Relaxed point defects in Ba4GaSbO8 (Cmmm)

Each is one defect in a periodic cell, named by the atoms that it adds and removes. Nearby atoms may have rearranged, and its site needn't be the most stable one. Unless it was free, the lattice is the bulk crystal's, which may come from another functional.

One interstitial Ba atom (Ba25Ga6O48Sb6, charge +2), loosely relaxed in r2SCAN:
85
Lattice="0 0 -11.5888 8.7003 -6.5679 -5.7944 -8.7003 -6.5679 -5.7944" pbc="T T T"
Ba 0.08 -11.287 -20.405
Ba -6.266 -8.353 -17.723
O 0.096 -11.273 -17.483
O -2.794 -8.598 -17.478
O 2.9 -8.541 -17.359
Ba 5.762 -8.527 -17.445
Ga -2.94 -6.656 -17.359
Ba 0.008 -8.518 -17.311
Ga 2.883 -6.641 -17.261
O 7.194 -6.611 -15.991
O -4.362 -6.925 -15.922
O -7.184 -6.613 -15.942
O 4.376 -6.613 -15.912
O -1.392 -6.597 -15.792
O 1.444 -6.594 -15.84
Sb 5.817 -6.641 -14.565
O -5.702 -4.647 -14.603
O 5.864 -4.629 -14.566
Ba -0.006 -11.223 -14.55
O 5.798 -8.623 -14.534
Sb -5.763 -6.657 -14.527
Ba -2.895 -4.685 -14.477
Ba 2.939 -4.675 -14.477
O 0.051 -4.545 -14.452
O -5.887 -8.67 -14.39
O 0.064 -8.55 -14.377
Ba 2.922 -8.481 -14.435
Sb 0.075 -6.538 -14.417
Ba -2.609 -8.345 -14.075
O 7.32 -6.689 -13.217
O -7.17 -6.594 -13.129
O -4.362 -6.596 -13.096
O 4.475 -6.571 -13.08
O 1.483 -6.566 -13.019
O -1.307 -6.493 -12.954
Ba 6.266 -4.811 -11.932
Ga -8.545 -6.64 -11.678
O 2.787 -4.57 -11.679
O -0.097 -1.893 -11.69
O -0.038 -11.193 -11.616
Ba -5.777 -8.514 -11.574
Ba 5.792 -8.507 -11.603
Ga 2.933 -6.511 -11.558
Ba -5.767 -4.636 -11.649
O -2.904 -4.624 -11.564
O -2.874 -8.466 -11.507
Ba 0.085 -8.483 -11.507
O 2.974 -8.448 -11.497
Ga -2.89 -6.525 -11.47
Ba -0.013 -4.648 -11.517
O -7.198 -6.555 -10.197
Ba 4.351 -3.302 -10.227
O -4.38 -6.554 -10.118
O 7.181 -6.551 -10.147
O 4.358 -6.236 -10.126
O -1.449 -6.573 -10.048
O 1.389 -6.57 -9.997
O -5.868 -8.536 -8.77
O 5.698 -8.518 -8.808
Sb -5.823 -6.524 -8.771
Ba -0.001 -1.943 -8.757
O -0.055 -8.623 -8.659
Ba -2.943 -8.492 -8.684
Ba 2.89 -8.479 -8.68
Sb 5.758 -6.507 -8.732
O -5.802 -4.542 -8.743
Sb -0.08 -6.63 -8.625
Ba -2.924 -4.683 -8.642
O -0.066 -4.617 -8.584
O 5.884 -4.493 -8.595
Ba 2.605 -4.82 -8.282
O -7.322 -6.477 -7.421
O -4.478 -6.593 -7.286
O 4.357 -6.568 -7.301
O 7.166 -6.573 -7.335
O 1.299 -6.674 -7.159
O -1.489 -6.6 -7.228
Ga 8.542 -6.527 -5.884
Ba -5.793 -4.655 -5.809
Ba 5.774 -4.651 -5.783
O 0.035 -1.974 -5.822
O -2.975 -4.719 -5.705
Ba -0.093 -4.683 -5.713
O 2.868 -4.699 -5.714
Ba -0.084 -1.877 -3.02

One interstitial Ga atom (Ba24Ga7O48Sb6, charge +3), loosely relaxed in r2SCAN:
85
Lattice="0 0 -11.5888 8.7003 -6.5679 -5.7944 -8.7003 -6.5679 -5.7944" pbc="T T T"
Ga 0.047 -13.091 -23.115
Ba -0.031 -11.207 -20.252
Ba -5.491 -8.333 -17.637
Ba 0.042 -8.492 -17.453
O -2.8 -8.41 -17.531
O -0.014 -11.199 -17.362
O 2.913 -8.502 -17.365
Ga -0.02 -13.103 -17.268
Ba 5.744 -8.523 -17.285
Ga 2.92 -6.598 -17.271
O -1.393 -6.594 -15.996
O -4.448 -6.637 -15.927
O 1.42 -6.574 -15.919
O -7.293 -6.49 -15.948
O 4.337 -6.559 -15.801
O 7.176 -6.596 -15.814
Ba -2.875 -8.496 -14.563
Sb -5.896 -6.6 -14.574
Sb -0.015 -6.607 -14.553
Ba -2.968 -4.727 -14.571
O -0.042 -4.603 -14.563
O 0.006 -8.59 -14.54
O -5.813 -4.607 -14.503
Ba 2.846 -4.637 -14.496
Ba 0.032 -11.24 -14.422
Ba 2.869 -8.464 -14.425
Sb 5.711 -6.492 -14.387
O 5.759 -4.512 -14.45
O 5.675 -8.493 -14.326
O -4.496 -6.824 -13.193
O -1.503 -6.668 -13.21
O -7.246 -6.621 -13.124
O 1.375 -6.538 -13.07
O 7.087 -6.475 -12.947
O 4.259 -6.346 -12.928
Ba -0.305 -4.801 -11.842
Ga -3.031 -6.634 -11.683
O -2.999 -4.723 -11.737
Ba -5.842 -4.643 -11.657
O -0.029 -11.168 -11.587
Ba -5.842 -8.52 -11.58
O -2.907 -8.519 -11.598
Ba -0.014 -8.518 -11.624
O 2.928 -8.54 -11.589
Ba 5.736 -8.484 -11.512
Ga 2.853 -6.619 -11.529
Ba 5.856 -4.613 -11.491
O 2.586 -4.335 -11.241
O 0.304 -2.221 -11.242
O 1.492 -6.645 -10.158
O -4.406 -6.541 -10.201
Ga 1.447 -3.277 -10.187
O -7.219 -6.56 -10.123
O -1.351 -6.496 -10.135
O 7.261 -6.576 -10.007
O 4.422 -6.539 -10.021
O 0.345 -4.361 -9.021
O 2.554 -2.201 -9.018
O -5.756 -8.53 -8.769
Ba -2.832 -8.408 -8.778
Sb -5.785 -6.526 -8.758
Sb 0.096 -6.534 -8.783
Ba -2.924 -4.636 -8.769
O 5.84 -8.622 -8.656
O 0.012 -8.527 -8.712
Ba 2.929 -8.496 -8.662
O -5.805 -4.543 -8.746
Sb 5.887 -6.642 -8.593
O 5.923 -4.641 -8.533
Ba 3.148 -4.804 -8.41
Ba -0.253 -1.762 -8.404
O -4.295 -6.466 -7.416
O -1.303 -6.309 -7.401
O -7.173 -6.597 -7.275
O 1.446 -6.512 -7.333
O 4.51 -6.66 -7.153
O 7.339 -6.788 -7.135
Ga -2.769 -6.499 -5.889
Ba -5.788 -4.62 -5.828
O -2.891 -4.615 -5.802
Ba 0.042 -4.614 -5.787
O 2.929 -4.672 -5.734
Ba 5.863 -4.652 -5.718
O -0.029 -1.894 -5.732
Ba 0.056 -1.928 -2.907

One interstitial Ga atom (Ba24Ga7O48Sb6, charge +1), loosely relaxed in r2SCAN:
85
Lattice="0 0 -11.5888 8.7003 -6.5679 -5.7944 -8.7003 -6.5679 -5.7944" pbc="T T T"
Ba 0.07 -11.259 -20.38
Ba -2.307 -11.091 -17.653
O -2.819 -8.462 -17.465
O 0.151 -11.227 -17.389
Ba 0.039 -8.454 -17.364
O 2.919 -8.518 -17.354
Ba 5.794 -8.507 -17.401
Ba -5.849 -8.371 -17.413
Ga 2.909 -6.617 -17.26
O -7.204 -6.553 -15.904
O -4.39 -6.573 -15.907
O -1.418 -6.557 -15.89
O 1.414 -6.604 -15.861
O 4.385 -6.599 -15.887
O 7.203 -6.601 -15.931
Ba -2.954 -8.517 -14.57
Ba 0.017 -11.246 -14.474
O -0.039 -8.601 -14.505
O 5.799 -8.589 -14.488
Ba 2.91 -8.5 -14.477
Sb -5.792 -6.564 -14.48
Sb -0.023 -6.605 -14.468
Sb 5.812 -6.594 -14.497
Ba -2.913 -4.675 -14.493
Ba 2.903 -4.685 -14.484
O -5.785 -4.555 -14.489
O 5.844 -4.586 -14.515
O -5.86 -8.545 -14.416
O 0.016 -4.598 -14.444
O 1.385 -6.697 -13.059
O -7.197 -6.553 -13.066
O -4.372 -6.563 -13.082
O -1.431 -6.593 -13.067
O 4.421 -6.557 -13.057
O 7.293 -6.606 -13.138
O 2.68 -4.756 -11.765
O -0.025 -11.225 -11.599
O -2.918 -8.51 -11.584
Ba -0.078 -8.532 -11.583
Ba 5.814 -8.452 -11.594
Ga 2.791 -6.692 -11.639
Ga -8.576 -6.617 -11.609
Ga -2.898 -6.576 -11.619
Ba -0.058 -4.654 -11.575
Ba -5.769 -4.627 -11.596
O -2.891 -4.639 -11.603
O 0.024 -1.945 -11.601
O 2.944 -8.553 -11.534
Ba -5.752 -8.459 -11.543
Ga 3.974 -4.363 -10.534
O -7.201 -6.594 -10.116
O -4.387 -6.563 -10.107
O -1.418 -6.579 -10.109
O 1.419 -6.579 -10.069
O 7.199 -6.531 -10.134
O 4.324 -6.265 -10.139
O 5.693 -8.498 -8.8
O -5.801 -8.563 -8.675
O -0.023 -8.591 -8.676
Ba -2.917 -8.441 -8.7
Ba 2.895 -8.428 -8.671
Sb -5.799 -6.555 -8.7
Sb -0.023 -6.587 -8.688
Sb 5.801 -6.51 -8.693
Ba -2.898 -4.676 -8.707
O -5.8 -4.561 -8.708
O -0.008 -4.578 -8.666
Ba 0.009 -1.894 -8.728
O 5.94 -4.561 -8.543
Ba 2.649 -4.578 -8.115
O 7.215 -6.661 -7.287
O -7.232 -6.544 -7.307
O -4.398 -6.539 -7.281
O -1.429 -6.542 -7.291
O 4.368 -6.536 -7.282
O 1.352 -6.608 -7.208
Ga -2.894 -6.557 -5.818
Ga 8.667 -6.585 -5.824
Ba -5.781 -4.634 -5.787
O -2.894 -4.621 -5.786
Ba 5.827 -4.645 -5.776
O 0.033 -1.961 -5.789
Ba -0.087 -4.644 -5.727
O 2.89 -4.67 -5.64
Ba -0.004 -1.901 -2.915

One interstitial Ga atom (Ba24Ga7O48Sb6, charge +2, atomic moments summing to 0.8 μB), loosely relaxed in r2SCAN:
85
Lattice="0 0 -11.5888 8.7003 -6.5679 -5.7944 -8.7003 -6.5679 -5.7944" pbc="T T T"
Ba -0.03 -11.21 -20.254
Ba -5.495 -8.316 -17.622
O -2.814 -8.442 -17.511
O -0.023 -11.182 -17.352
Ba 0.028 -8.495 -17.437
O 2.923 -8.517 -17.357
Ga -0.013 -13.1 -17.289
Ba 5.769 -8.521 -17.284
Ga 2.914 -6.602 -17.292
Ga -8.65 -6.535 -17.327
O -1.396 -6.594 -15.986
O -4.402 -6.602 -15.947
O 1.423 -6.576 -15.919
O -7.281 -6.481 -15.946
O 4.34 -6.561 -15.816
O 7.184 -6.592 -15.82
Ba -2.895 -8.494 -14.566
Sb -5.871 -6.586 -14.557
Sb -0.014 -6.613 -14.556
Ba -2.955 -4.714 -14.565
O -0.043 -4.602 -14.558
O 0.002 -8.602 -14.538
O -5.801 -4.581 -14.491
Ba 2.843 -4.638 -14.493
O 5.761 -4.509 -14.456
Ba 0.023 -11.241 -14.437
Ba 2.876 -8.462 -14.44
Sb 5.718 -6.496 -14.399
O 5.693 -8.506 -14.337
O -4.45 -6.761 -13.152
O -1.498 -6.672 -13.201
O -7.257 -6.589 -13.085
O 1.372 -6.551 -13.078
O 7.101 -6.473 -12.954
O 4.27 -6.369 -12.951
Ba -0.303 -4.821 -11.83
Ga -3.009 -6.631 -11.665
O -2.983 -4.695 -11.715
O -0.03 -11.171 -11.597
Ba -5.837 -8.507 -11.587
O -2.92 -8.54 -11.6
Ba -0.023 -8.523 -11.616
O 2.93 -8.529 -11.598
Ba -5.828 -4.639 -11.64
Ba 5.748 -8.476 -11.514
Ga 2.848 -6.6 -11.536
Ba 5.835 -4.613 -11.491
O 2.599 -4.369 -11.288
O 0.292 -2.194 -11.286
O 1.477 -6.652 -10.156
O -4.403 -6.54 -10.19
O -1.396 -6.533 -10.151
Ga 1.446 -3.282 -10.211
O -7.224 -6.557 -10.12
O 7.258 -6.573 -10.018
O 4.418 -6.545 -10.023
O 0.317 -4.381 -9.016
O 2.576 -2.19 -9.019
O -5.756 -8.533 -8.762
Ba -2.846 -8.419 -8.771
Sb -5.786 -6.521 -8.758
Sb 0.071 -6.548 -8.767
Ba -2.907 -4.641 -8.768
O 0.001 -8.551 -8.7
O 5.841 -8.622 -8.66
Ba 2.93 -8.492 -8.667
O -5.803 -4.532 -8.741
Sb 5.881 -6.637 -8.604
O 5.903 -4.631 -8.543
Ba 3.127 -4.821 -8.422
Ba -0.227 -1.746 -8.416
O -4.303 -6.464 -7.404
O -1.346 -6.369 -7.363
O -7.173 -6.585 -7.278
O 1.456 -6.545 -7.298
O 7.327 -6.757 -7.16
O 4.502 -6.663 -7.16
Ga -2.793 -6.502 -5.869
Ba -5.779 -4.612 -5.818
O -2.877 -4.59 -5.807
Ba 0.036 -4.626 -5.794
O 2.93 -4.661 -5.738
Ba 5.853 -4.657 -5.719
O -0.029 -1.908 -5.731
Ba 0.057 -1.927 -2.902

One interstitial Sb atom (Ba24Ga6O48Sb7, charge +5), loosely relaxed in r2SCAN:
85
Lattice="0 0 -11.5888 8.7003 -6.5679 -5.7944 -8.7003 -6.5679 -5.7944" pbc="T T T"
Ba 0.074 -11.284 -20.478
Ba -2.193 -11.373 -17.795
O 0.285 -11.372 -17.601
Ba -6.023 -8.299 -17.588
Ba 5.754 -8.493 -17.44
Ba 0.076 -8.538 -17.253
O 2.882 -8.515 -17.315
Ga 2.864 -6.64 -17.138
O -3.451 -9.301 -17.05
O -4.286 -6.56 -15.977
O 7.199 -6.617 -16.039
O -7.086 -6.608 -15.919
O -1.442 -6.582 -15.874
O 4.379 -6.597 -15.901
O 1.428 -6.601 -15.77
Ba 0.044 -11.222 -14.553
O 5.79 -8.604 -14.575
Sb 5.839 -6.63 -14.573
Sb -5.692 -6.419 -14.581
O 5.905 -4.625 -14.605
O -5.763 -4.491 -14.513
O 0.035 -8.528 -14.37
Ba 2.939 -8.459 -14.381
Sb 0.026 -6.534 -14.395
Ba 2.954 -4.654 -14.435
Ba -2.839 -4.585 -14.432
O 0.007 -4.551 -14.438
Ba -2.762 -8.331 -14.347
O 7.409 -6.746 -13.305
O -7.036 -6.912 -13.24
O -4.364 -6.619 -13.178
O 4.501 -6.508 -13.054
O -1.352 -6.507 -12.974
O 1.466 -6.472 -12.948
Ga -8.371 -6.705 -11.768
O -0.052 -1.865 -11.73
O 0.017 -11.206 -11.627
O -2.888 -8.469 -11.574
Ba 5.853 -8.439 -11.64
Ba -5.706 -4.609 -11.599
O -2.887 -4.645 -11.596
Ba -5.674 -8.522 -11.532
Ba -0.014 -8.49 -11.522
O 2.97 -8.443 -11.453
Ga -2.844 -6.552 -11.496
Ga 2.819 -6.584 -11.543
Ba -0.064 -4.624 -11.502
O 2.828 -4.496 -11.506
O -7.147 -6.572 -10.195
O 4.275 -6.042 -10.161
Sb 4.227 -3.979 -10.239
O -4.359 -6.56 -10.115
O 7.113 -6.48 -10.099
O -1.477 -6.598 -10.016
O 1.357 -6.535 -9.949
O 3.26 -2.658 -9.198
Ba -0.001 -1.967 -8.863
O 5.634 -8.479 -8.823
O 5.607 -4.402 -8.83
O -5.799 -8.524 -8.73
Ba -2.98 -8.511 -8.709
Sb -5.786 -6.524 -8.74
Sb 5.734 -6.523 -8.721
Ba -2.93 -4.643 -8.689
O -5.787 -4.54 -8.731
O -0.113 -8.647 -8.633
Ba 2.825 -8.442 -8.625
Sb -0.146 -6.672 -8.572
O -0.198 -4.68 -8.474
Ba 2.422 -4.793 -8.039
O -7.276 -6.472 -7.407
O 7.132 -6.411 -7.36
O 4.338 -6.496 -7.342
O -4.385 -6.544 -7.233
O -1.611 -6.818 -7.1
O 1.183 -6.729 -7.076
Ga 8.564 -6.53 -5.938
Ba -5.824 -4.545 -5.866
Ga -2.928 -6.273 -5.789
Ba 5.773 -4.622 -5.776
O -2.888 -4.431 -5.776
O 0.084 -1.977 -5.802
Ba -0.097 -4.626 -5.651
O 2.85 -4.713 -5.596
Ba -0.016 -1.848 -2.99

One interstitial Sb atom (Ba24Ga6O48Sb7, charge +3), loosely relaxed in r2SCAN:
85
Lattice="0 0 -11.5888 8.7003 -6.5679 -5.7944 -8.7003 -6.5679 -5.7944" pbc="T T T"
Ba 0.026 -11.221 -20.29
O -0.05 -11.208 -17.438
O -2.863 -8.461 -17.409
Ba -0.023 -8.481 -17.36
Ba 5.804 -8.472 -17.387
Ba -5.76 -8.437 -17.432
O 2.943 -8.467 -17.335
Ga 3.02 -6.569 -17.292
O -7.136 -6.473 -15.979
O -4.356 -6.563 -15.909
O -1.356 -6.553 -15.881
O 7.228 -6.522 -15.913
O 1.484 -6.616 -15.761
O 4.391 -6.522 -15.788
O 5.746 -8.583 -14.626
Ba -2.905 -4.611 -14.566
Ba 0.001 -11.204 -14.504
O -5.779 -8.526 -14.522
Ba 2.889 -8.474 -14.508
Ba -2.909 -8.436 -14.502
Sb 5.875 -6.594 -14.473
Sb -5.758 -6.513 -14.513
O -5.765 -4.514 -14.505
O -0.002 -8.565 -14.415
Sb -0.018 -6.581 -14.42
O 0.054 -4.58 -14.419
Ba 2.939 -4.64 -14.397
O 5.825 -4.608 -14.352
O 7.3 -6.774 -13.104
O -7.195 -6.53 -13.133
O -4.361 -6.537 -13.099
O 1.383 -6.604 -12.984
O -1.435 -6.542 -13.044
O 4.487 -6.662 -12.886
Ga 0.03 -13.065 -11.679
Ga -2.946 -6.562 -11.675
O -0.022 -11.155 -11.625
Ba -5.777 -8.469 -11.613
O -2.884 -8.485 -11.586
Ga -8.666 -6.569 -11.625
Ba -5.829 -4.635 -11.62
O -2.934 -4.618 -11.604
Ba -0.166 -4.546 -11.595
O 2.801 -4.494 -11.583
Ba 5.887 -4.542 -11.587
O -0.001 -1.864 -11.632
Ba -0.139 -8.497 -11.527
Ga 2.495 -6.308 -11.499
O 2.907 -8.306 -11.41
Sb 4.843 -7.918 -11.283
O -4.456 -6.59 -10.174
O 7.079 -6.577 -10.167
O -7.261 -6.492 -10.122
O -1.439 -6.524 -10.061
O 4.298 -6.436 -10.109
O 1.346 -6.484 -10.029
Ba 0.245 -1.793 -9.028
Ba -3.082 -4.78 -8.937
O 5.592 -8.475 -8.797
O -5.861 -8.563 -8.73
Ba -2.922 -8.437 -8.687
Sb -5.85 -6.563 -8.729
O -5.821 -4.549 -8.73
O 5.766 -4.534 -8.676
O -0.058 -8.496 -8.627
Sb -0.069 -6.482 -8.62
Sb 5.812 -6.504 -8.64
Ba 2.876 -4.601 -8.601
O -0.03 -4.47 -8.633
Ba 2.788 -8.441 -8.496
O -4.415 -6.563 -7.346
O 7.222 -6.572 -7.292
O -7.244 -6.53 -7.314
O 1.384 -6.534 -7.238
O 4.39 -6.518 -7.249
O -1.457 -6.413 -7.218
Ba -1.64 -2.938 -6.832
Ga -2.888 -6.543 -5.803
Ba -5.76 -4.644 -5.824
Ba 5.818 -4.601 -5.755
O -3.023 -4.654 -5.707
O 2.958 -4.659 -5.716
O 0.249 -1.92 -5.689
Ba 0.369 -4.812 -5.571
Ba -0.01 -1.877 -2.942

One interstitial Sb atom (Ba24Ga6O48Sb7, charge +4, atomic moments summing to 0.8 μB), loosely relaxed in r2SCAN:
85
Lattice="0 0 -11.5888 8.7003 -6.5679 -5.7944 -8.7003 -6.5679 -5.7944" pbc="T T T"
Ba 0.116 -11.291 -20.438
Ba -2.231 -11.345 -17.783
O 0.234 -11.321 -17.504
Ba 5.774 -8.503 -17.45
Ba -5.999 -8.323 -17.546
O 2.885 -8.507 -17.375
Ba 0.088 -8.529 -17.281
Ga 2.88 -6.627 -17.194
O -3.551 -9.355 -16.951
O -4.277 -6.576 -15.999
O 7.212 -6.615 -16.031
O -7.146 -6.575 -15.945
O -1.445 -6.603 -15.883
O 4.395 -6.612 -15.949
O 1.427 -6.613 -15.799
O -5.679 -8.64 -14.618
O 5.79 -8.608 -14.594
Sb -5.715 -6.59 -14.562
Sb 5.832 -6.63 -14.591
O 5.891 -4.626 -14.61
Ba 0.054 -11.229 -14.534
Ba 2.947 -4.658 -14.46
O -5.74 -4.594 -14.545
O 0.027 -8.55 -14.403
Ba 2.936 -8.484 -14.425
Ba -2.792 -8.354 -14.37
Sb 0.014 -6.559 -14.418
Ba -2.898 -4.623 -14.439
O 0.002 -4.574 -14.445
O 7.37 -6.731 -13.285
O -7.107 -6.72 -13.162
O -4.341 -6.577 -13.129
O 4.467 -6.547 -13.115
O -1.362 -6.532 -12.994
O 1.446 -6.523 -12.983
Ba 5.844 -8.441 -11.654
Ga -8.426 -6.681 -11.694
O -0.035 -1.898 -11.706
O -0.002 -11.199 -11.63
O -2.885 -8.484 -11.566
Ga 2.82 -6.609 -11.592
Ba -5.723 -4.639 -11.642
O -2.865 -4.636 -11.583
O 2.842 -4.589 -11.624
Ba -5.69 -8.459 -11.536
Ba -0.015 -8.501 -11.541
O 2.948 -8.465 -11.477
Ga -2.871 -6.554 -11.548
Ba -0.063 -4.634 -11.524
O 4.426 -6.152 -10.295
O -7.15 -6.581 -10.159
Sb 4.157 -4.119 -10.176
O -4.358 -6.563 -10.109
O 7.198 -6.549 -10.121
O -1.453 -6.608 -10.035
O 1.402 -6.48 -9.948
O 5.772 -4.469 -8.869
O 5.649 -8.497 -8.816
Ba -0.005 -1.922 -8.824
O -5.781 -8.533 -8.707
Ba -2.96 -8.513 -8.742
Sb -5.777 -6.534 -8.716
Sb 5.785 -6.538 -8.742
O -5.777 -4.552 -8.712
Ba -2.93 -4.643 -8.719
O -0.059 -8.628 -8.636
Ba 2.846 -8.425 -8.645
Sb -0.108 -6.652 -8.595
O -0.219 -4.659 -8.487
Ba 2.327 -4.545 -7.942
O -7.252 -6.495 -7.373
O 7.159 -6.481 -7.35
O 4.316 -6.424 -7.429
O -4.366 -6.567 -7.235
O -1.586 -6.811 -7.117
O 1.222 -6.653 -7.098
Ga 8.628 -6.544 -5.881
Ga -2.942 -6.29 -5.801
Ba -5.829 -4.574 -5.812
Ba 5.803 -4.636 -5.799
O -2.877 -4.443 -5.793
O 0.101 -1.987 -5.812
O 2.878 -4.697 -5.576
Ba -0.145 -4.629 -5.621
Ba 0.01 -1.875 -2.953

One interstitial Sb atom (Ba24Ga6O48Sb7, charge +2, atomic moments summing to 0.9 μB), loosely relaxed in r2SCAN:
85
Lattice="0 0 -11.5888 8.7003 -6.5679 -5.7944 -8.7003 -6.5679 -5.7944" pbc="T T T"
Ba 0.046 -11.216 -20.311
O -0.021 -11.17 -17.41
O -2.872 -8.506 -17.396
Ba -0.018 -8.489 -17.359
Ba 5.811 -8.477 -17.404
Ba -5.757 -8.404 -17.433
O 2.905 -8.476 -17.321
Ga 3.042 -6.557 -17.325
O -7.137 -6.486 -15.953
O 7.266 -6.506 -15.95
O -4.338 -6.566 -15.905
O -1.365 -6.573 -15.899
O 4.396 -6.529 -15.909
O 1.474 -6.582 -15.773
O 5.836 -8.664 -14.691
Ba -2.901 -4.609 -14.591
Ba -0.001 -11.207 -14.523
O -5.764 -8.527 -14.51
Ba -2.898 -8.462 -14.522
Ba 2.907 -8.459 -14.538
Sb 5.915 -6.58 -14.53
Sb -5.741 -6.52 -14.504
Ba 2.955 -4.635 -14.46
O -5.745 -4.526 -14.493
O 0.013 -8.556 -14.432
Sb -0.027 -6.565 -14.44
O 0.023 -4.562 -14.448
O 5.852 -4.502 -14.439
O 7.422 -6.692 -13.097
O -7.157 -6.513 -13.112
O -4.338 -6.543 -13.101
O -1.458 -6.536 -13.077
O 1.321 -6.57 -12.983
O 4.022 -6.632 -12.584
Ga 0.021 -13.067 -11.686
Ga -2.934 -6.561 -11.684
O 0.003 -11.156 -11.641
Ba -5.748 -8.467 -11.612
O -2.867 -8.483 -11.593
Ga -8.614 -6.542 -11.634
Ga 2.454 -6.157 -11.556
Ba -5.784 -4.63 -11.603
O -2.928 -4.621 -11.599
Ba 5.899 -4.62 -11.62
Ba -0.204 -4.522 -11.607
O 0.002 -1.861 -11.632
Ba -0.088 -8.494 -11.535
O 2.702 -4.346 -11.533
O 2.725 -8.585 -11.251
Sb 4.556 -7.995 -11.258
O -4.427 -6.572 -10.163
O 7.106 -6.613 -10.167
O -7.234 -6.468 -10.123
O -1.411 -6.515 -10.082
O 1.37 -6.429 -10.054
O 4.245 -6.547 -9.981
Ba 0.234 -1.817 -9.006
Ba -3.012 -4.766 -8.851
O -5.843 -8.558 -8.742
O -0.009 -8.498 -8.669
O 5.662 -8.527 -8.709
Ba -2.897 -8.429 -8.707
Sb -5.825 -6.555 -8.734
Sb 5.826 -6.549 -8.654
O 5.766 -4.568 -8.729
O -5.799 -4.539 -8.714
Sb -0.05 -6.488 -8.643
Ba 2.891 -4.596 -8.598
O -0.066 -4.475 -8.577
Ba 2.775 -8.477 -8.436
O -4.395 -6.576 -7.345
O 7.238 -6.552 -7.301
O -7.235 -6.533 -7.327
O 1.399 -6.533 -7.26
O -1.432 -6.529 -7.233
O 4.411 -6.521 -7.238
Ba -1.726 -2.724 -6.668
Ga -2.863 -6.58 -5.808
Ba -5.768 -4.692 -5.825
O -2.958 -4.688 -5.759
Ba 5.841 -4.594 -5.786
O 2.93 -4.633 -5.746
O 0.317 -1.918 -5.682
Ba 0.296 -4.801 -5.64
Ba 0.008 -1.876 -2.95

O in place of one Ba atom (Ba23Ga6O49Sb6, charge -2), loosely relaxed in r2SCAN:
84
Lattice="0 0 -11.5888 8.7003 -6.5679 -5.7944 -8.7003 -6.5679 -5.7944" pbc="T T T"
Ba -0.005 -11.195 -20.19
O -0.004 -11.207 -17.416
Ba -5.766 -8.505 -17.383
O -2.924 -8.492 -17.394
O 2.915 -8.491 -17.396
Ba 5.756 -8.505 -17.38
Ba -0.004 -8.436 -17.398
O -7.238 -6.672 -15.898
O 7.229 -6.671 -15.9
O -4.404 -6.564 -15.91
O 4.393 -6.564 -15.909
O -1.429 -6.518 -15.916
O 1.421 -6.52 -15.914
O -0.004 -8.532 -14.665
Ba -0.004 -11.177 -14.626
O -5.78 -8.581 -14.469
O 5.773 -8.581 -14.471
Sb -5.811 -6.572 -14.506
Sb -0.005 -6.572 -14.475
Sb 5.802 -6.573 -14.507
Ba -2.917 -4.673 -14.521
Ba 2.91 -4.668 -14.521
O -5.864 -4.559 -14.531
O -0.003 -4.552 -14.504
O 5.855 -4.56 -14.534
Ba -2.842 -8.435 -14.421
Ba 2.838 -8.442 -14.419
O -7.218 -6.574 -13.076
O 7.21 -6.574 -13.078
O -4.411 -6.508 -13.105
O -1.467 -6.505 -13.127
O 1.459 -6.506 -13.128
O 4.403 -6.507 -13.106
O 0.004 -10.304 -12.243
Ba -2.687 -11.075 -11.602
Ba 2.682 -11.077 -11.603
Ba -5.779 -8.473 -11.588
O -3.092 -8.457 -11.586
O 3.083 -8.457 -11.59
Ba 5.767 -8.475 -11.591
Ga -2.833 -6.579 -11.59
Ga 2.824 -6.579 -11.59
Ba -0.003 -4.75 -11.594
Ba -5.772 -4.65 -11.592
O -2.921 -4.639 -11.583
O 2.914 -4.639 -11.583
Ba 5.763 -4.65 -11.595
O -0.004 -2.056 -11.632
Ga -0.004 -0.177 -11.596
O -0.007 -11.383 -11.212
O -7.22 -6.574 -10.11
O 7.209 -6.575 -10.111
O -4.418 -6.533 -10.066
O -1.472 -6.521 -10.062
O 1.46 -6.523 -10.065
O 4.408 -6.533 -10.066
O -5.833 -8.557 -8.656
O 5.819 -8.557 -8.656
Ba -2.873 -8.436 -8.74
Ba 2.859 -8.431 -8.741
Sb -5.825 -6.55 -8.671
Sb -0.004 -6.588 -8.725
Sb 5.814 -6.549 -8.671
Ba -2.922 -4.674 -8.663
Ba 2.906 -4.678 -8.664
O -0.006 -4.567 -8.696
O -5.837 -4.546 -8.69
O 5.827 -4.545 -8.691
Ba -0.004 -1.921 -8.657
O -0.009 -8.561 -8.578
O -7.269 -6.536 -7.265
O -4.428 -6.545 -7.256
O -1.428 -6.539 -7.283
O 1.417 -6.54 -7.282
O 4.418 -6.542 -7.255
O 7.259 -6.537 -7.266
Ga -2.928 -6.544 -5.791
Ga 2.92 -6.542 -5.791
Ba -0.002 -4.657 -5.806
O -2.92 -4.607 -5.799
O 2.91 -4.606 -5.797
O -0.006 -1.939 -5.8
Ga -0.004 -0.01 -5.804
Ba -0.005 -1.904 -2.923
